Relaxed structures: Zn0.375Cd0.625Se/Hg0.4375Zn0.125Cd0.4375S0.8125Te0.1875 on InP(001)

Each layer is strained to the substrate's lattice, and an alloy is one quasirandom cell.

Bulk Hg0.4375Zn0.125Cd0.4375S0.8125Te0.1875, strained in its (001) plane (7 Cd, 7 Hg, 13 S, 3 Te and 2 Zn atoms), relaxed in r2SCAN+rVV10:
32
Lattice="8.3226 0 0 0 8.3226 0 0 0 12.0346" pbc="T T T"
Zn 0.199 0.002 0.58
Hg 4.111 0.047 0.718
Cd 0.034 4.205 0.743
Cd 4.179 4.059 0.935
S 1.955 8.32 2.148
Te 6.428 0.031 2.204
S 6.302 4.146 2.283
S 2.052 4.177 2.264
Hg 2.044 2.051 3.654
Cd 2.047 6.269 3.671
Cd 6.225 2.201 3.943
Cd 6.216 6.138 3.864
S 0.043 6.157 5.229
S 4.072 6.178 5.217
S 0.064 2.16 5.273
S 4.059 2.159 5.277
Hg 0.089 8.309 6.574
Hg 3.972 8.3 6.641
Cd 0.032 4.163 6.807
Hg 4.103 4.201 6.921
Te 6.227 0.042 8.239
S 6.285 4.114 8.273
S 2.007 8.209 8.334
S 1.997 4.281 8.394
Hg 2.058 2.045 9.717
Zn 1.919 6.269 9.66
Cd 6.473 6.11 9.814
Hg 6.265 2.159 10.018
Te 4.051 6.145 11.149
S 4.083 2.155 11.303
S 0.196 6.337 11.294
S 0.086 2.024 11.414

A superlattice of the two layers (27 Cd, 9 Hg, 20 S, 24 Se, 4 Te and 12 Zn atoms), relaxed in r2SCAN:
96
Lattice="8.3226 0 0 0 8.3226 0 0 0 36.0787" pbc="T T T"
Cd 4.16 0.058 0.745
Cd 4.118 4.114 0.734
Zn 8.32 0.05 0.753
Cd 0.041 4.158 0.815
Se 1.968 0.13 2.232
Se 6.351 0.118 2.226
Se 6.218 4.048 2.338
Se 2.104 4.058 2.416
Cd 6.275 6.28 3.73
Zn 2.044 2.033 3.792
Zn 6.277 2.047 3.755
Cd 2.038 6.317 3.761
Se 4.168 1.952 5.087
Se 8.313 2.077 5.206
Se 4.166 6.343 5.281
Se 8.309 6.237 5.389
Zn 4.164 0.034 6.631
Zn 8.314 0.035 6.635
Cd 4.16 4.094 6.651
Zn 8.315 4.118 6.65
Se 2.079 0.018 7.969
Se 6.239 0.018 7.977
Se 1.957 4.158 8.109
Se 6.36 4.158 8.116
Cd 2.038 2.038 9.656
Cd 6.289 2.036 9.659
Cd 2.042 6.299 9.661
Cd 6.288 6.301 9.664
Se 4.165 2.091 11.188
Se 4.166 6.232 11.236
Se 0.002 1.947 11.316
Se 0.003 6.384 11.362
Zn 0.017 0.035 12.842
Cd 4.168 0.027 12.81
Cd 4.189 4.133 12.845
Cd 8.311 4.143 12.761
Se 1.985 0.097 14.305
Se 6.358 0.109 14.298
Se 2.056 4.048 14.384
Se 6.284 4.067 14.442
Zn 6.301 2.038 15.829
Zn 2.04 2.056 15.803
Cd 2.016 6.251 15.811
Cd 6.306 6.305 15.852
Se 4.158 2.081 17.088
Se 0.027 1.995 17.265
Se 4.148 6.203 17.323
Se 0.02 6.329 17.512
Zn 0.15 0.069 18.812
Hg 4.1 0.062 18.81
Cd 4.201 4.067 18.856
Cd 8.28 4.086 18.917
S 1.972 0.014 20.275
S 2.099 4.151 20.285
Te 6.364 0.058 20.379
S 6.215 4.111 20.411
Cd 2.055 6.225 21.742
Hg 2.086 2.087 21.776
Cd 6.212 6.114 21.974
Cd 6.18 2.216 22.12
S 0.054 6.153 23.327
S 4.061 6.169 23.335
S 0.068 2.161 23.377
S 4.034 2.157 23.461
Hg 0.092 8.308 24.691
Hg 3.979 8.274 24.783
Cd 0.042 4.163 24.921
Hg 4.112 4.224 25.071
Te 6.237 0.039 26.384
S 6.298 4.104 26.404
S 1.995 4.281 26.527
S 2.008 8.207 26.474
Zn 1.927 6.263 27.797
Hg 2.07 2.043 27.856
Cd 6.465 6.097 27.952
Hg 6.262 2.157 28.176
Te 4.048 6.114 29.306
S 0.204 6.317 29.417
S 4.082 2.191 29.479
S 0.099 2.032 29.561
Zn 0.203 8.304 30.725
Hg 4.086 0.045 30.869
Cd 0.081 4.212 30.936
Cd 4.143 4.075 31.201
S 1.943 8.288 32.311
Te 6.433 8.313 32.31
S 6.336 4.192 32.476
S 2.023 4.192 32.572
Hg 1.953 1.979 33.865
Cd 6.307 2.172 34.007
Cd 2.012 6.327 33.963
Cd 6.283 6.176 34.075
S 4.126 2.087 35.293
S 4.123 6.248 35.412
S 0.007 1.998 35.529
S 0.024 6.366 35.583
